Relaxed crystal structures

LaMn2B6 (Immm), relaxed in r2SCAN:
{"group": "Immm", "cell": {"a": 3.137, "b": 6.651, "c": 8.338}, "sites": [["La", "2a", 0, 0, 0], ["Mn", "4j", 0.5, 0, 0.3436], ["B", "4h", 0, 0.1363, 0.5], ["B", "8l", 0, 0.2308, 0.3018]]}

TaMn2B4 (Immm), relaxed in r2SCAN:
{"group": "Immm", "cell": {"a": 3.158, "b": 12.926, "c": 3.022}, "sites": [["Ta", "2c", 0.5, 0.5, 0], ["Mn", "4g", 0, 0.1877, 0], ["B", "4g", 0, 0.3549, 0], ["B", "4h", 0, 0.4289, 0.5]]}

MnFeB2 (Pmc21), relaxed in r2SCAN:
{"group": "Pmc2_1", "cell": {"a": 2.935, "b": 4.106, "c": 5.519}, "sites": [["Mn", "2a", 0, 0.8714, 0.175], ["Fe", "2b", 0.5, 0.6297, 0.8238], ["B", "2a", 0, 0.3652, 0.0334], ["B", "2b", 0.5, 0.1376, 0.9644]]}

MoMn2B4 (Immm), relaxed in r2SCAN:
{"group": "Immm", "cell": {"a": 3.084, "b": 12.892, "c": 3.006}, "sites": [["Mo", "2c", 0.5, 0.5, 0], ["Mn", "4g", 0, 0.1867, 0], ["B", "4g", 0, 0.3542, 0], ["B", "4h", 0, 0.4288, 0.5]]}

TiMn2B4 (Immm), relaxed in r2SCAN:
{"group": "Immm", "cell": {"a": 3.11, "b": 12.85, "c": 2.979}, "sites": [["Ti", "2c", 0.5, 0.5, 0], ["Mn", "4g", 0, 0.1874, 0], ["B", "4g", 0, 0.3573, 0], ["B", "4h", 0, 0.4313, 0.5]]}

HfMn2B4 (Immm), relaxed in r2SCAN:
{"group": "Immm", "cell": {"a": 3.252, "b": 13.029, "c": 3.047}, "sites": [["Hf", "2c", 0.5, 0.5, 0], ["Mn", "4g", 0, 0.1888, 0], ["B", "4g", 0, 0.3548, 0], ["B", "4h", 0, 0.4272, 0.5]]}

Mo2MnB2 (P4/mbm), relaxed in r2SCAN:
{"group": "P4/mbm", "cell": {"a": 5.81, "c": 3.158}, "sites": [["Mn", "2a", 0, 0, 0], ["Mo", "4h", 0.1775, 0.6775, 0.5], ["B", "4g", 0.3878, 0.8878, 0]]}

VMn3B4 (Pm), relaxed in r2SCAN:
{"group": "Pm", "cell": {"a": 5.564, "b": 2.95, "c": 4.195, "beta": 90.3}, "sites": [["V", "1a", 0.175, 0, 0.122], ["Mn", "1a", 0.6737, 0, 0.3741], ["Mn", "1b", 0.3242, 0.5, 0.6174], ["Mn", "1b", 0.8265, 0.5, 0.8753], ["B", "1a", 0.0315, 0, 0.6125], ["B", "1a", 0.536, 0, 0.8804], ["B", "1b", 0.4712, 0.5, 0.1047], ["B", "1b", 0.962, 0.5, 0.3919]]}
